Relaxed surfaces of YC (Fm-3m)

Miller indices refer to the conventional cell with roughly a = 5.1 Å. A slab's termination, or an adsorbate's site, needn't be the most stable one. Unless it was free, the lattice is the bulk crystal's, which may come from another functional.

A (211) slab (30 C and 30 Y atoms), relaxed in r2SCAN with the first 24 atoms held:
60
Lattice="7.1943 0 0 3.5972 8.8112 0 0 0 30.8761" pbc="T T F"
C 1.799 1.469 12.842
C 5.396 1.469 12.842
Y 5.396 5.874 12.842
Y 8.993 5.874 12.842
Y 0 0 13.88
Y 3.597 0 13.88
C 3.597 4.406 13.88
C 7.194 4.406 13.88
Y 1.799 2.937 14.919
Y 5.396 2.937 14.919
C 5.396 7.343 14.919
C 8.993 7.343 14.919
C 3.597 1.469 15.957
C 7.194 1.469 15.957
Y 3.597 5.874 15.957
Y 7.194 5.874 15.957
Y 1.799 0 16.996
Y 5.396 0 16.996
C 1.799 4.406 16.996
C 5.396 4.406 16.996
Y 3.597 2.937 18.034
Y 7.194 2.937 18.034
C 3.597 7.343 18.034
C 7.194 7.343 18.034
Y 3.596 8.549 7.73
Y 1.771 2.822 8.785
Y 5.418 2.821 8.785
C 5.124 7.412 8.835
C 9.26 7.413 8.834
Y 7.192 6.549 9.201
C 7.193 1.474 9.405
C 3.594 1.885 9.74
Y 3.595 5.927 9.831
C 7.19 4.512 10.409
C 5.852 4.518 10.46
C 8.528 4.521 10.457
Y 1.785 0.055 10.753
Y 5.407 0.055 10.754
C 7.193 7.487 11.687
C 3.596 7.262 11.821
Y 3.598 2.846 11.921
Y 7.193 2.757 12
Y 5.447 5.873 18.919
Y 8.927 5.887 18.863
C 1.811 1.516 19.278
C 5.395 1.552 19.312
Y 3.596 0.102 19.943
Y 7.156 0.063 19.879
C 7.277 4.464 20.364
C 3.694 4.86 20.94
Y 1.822 2.867 21.097
Y 5.392 3.066 21.137
C 3.007 5.977 21.122
C 9.694 7.149 21.588
Y 7.663 5.782 22.14
C 3.654 1.559 22.237
C 3.053 0.407 22.436
C 6.487 7.881 22.53
Y 4.493 6.583 22.894
Y 8.906 8.754 23.091

A (211) slab (15 C and 15 Y atoms), relaxed in r2SCAN:
30
Lattice="3.5972 0 0 0 8.8112 0 0 0 29.8377" pbc="T T F"
Y 0 0.18 7.816
C 0 4.668 8.25
C 1.799 1.274 8.716
Y 1.799 5.951 8.805
C 0 7.42 9.616
Y 0 2.879 9.725
C 1.799 4.399 10.779
Y 1.799 8.809 10.817
C 0 1.48 11.819
Y 0 5.853 11.769
Y 1.799 2.944 12.847
C 1.799 7.35 12.854
C 0 4.421 13.871
Y 0 8.801 13.883
C 1.799 1.469 14.919
Y 1.799 5.874 14.919
Y 0 2.947 15.955
C 0 7.327 15.967
C 1.799 4.398 16.984
Y 1.799 8.804 16.991
C 0 1.457 18.019
Y 0 5.895 18.069
Y 1.799 2.94 19.021
C 1.799 7.349 19.059
Y 0 0.058 20.113
C 0 4.329 20.221
Y 1.799 5.797 21.033
C 1.799 1.663 21.122
C 0 7.08 21.588
Y 0 2.757 22.022

A (311) slab (20 C and 20 Y atoms), relaxed in r2SCAN:
40
Lattice="3.5972 0 0 0 11.9304 0 0 0 30.6383" pbc="T T F"
Y 1.799 2.774 8.055
Y 0 8.894 8.491
C 0 3.84 9.129
C 1.799 10.245 9.112
C 0 2.47 9.533
Y 0 11.883 9.88
Y 1.799 5.883 10.019
C 1.799 1.741 10.187
C 0 7.512 10.411
Y 1.799 9.179 11.408
Y 0 3.37 11.71
C 0 10.908 12.135
C 1.799 4.93 12.169
Y 1.799 0.515 13.003
Y 0 6.52 13.011
C 1.799 8.157 13.745
C 0 2.114 13.75
Y 0 9.767 14.519
Y 1.799 3.817 14.605
C 0 5.429 15.323
C 1.799 11.382 15.315
Y 0 1.064 16.033
Y 1.799 7.044 16.119
C 1.799 2.767 16.888
C 0 8.654 16.893
Y 0 4.366 17.635
Y 1.799 10.291 17.627
C 1.799 5.903 18.503
C 0 11.881 18.47
Y 1.799 1.511 18.929
Y 0 7.632 19.23
C 1.799 9.299 20.227
C 0 3.139 20.451
Y 0 10.928 20.619
Y 1.799 4.928 20.758
C 1.799 2.411 21.106
C 1.799 1.04 21.509
C 0 6.566 21.526
Y 1.799 7.917 22.148
Y 0 2.107 22.583
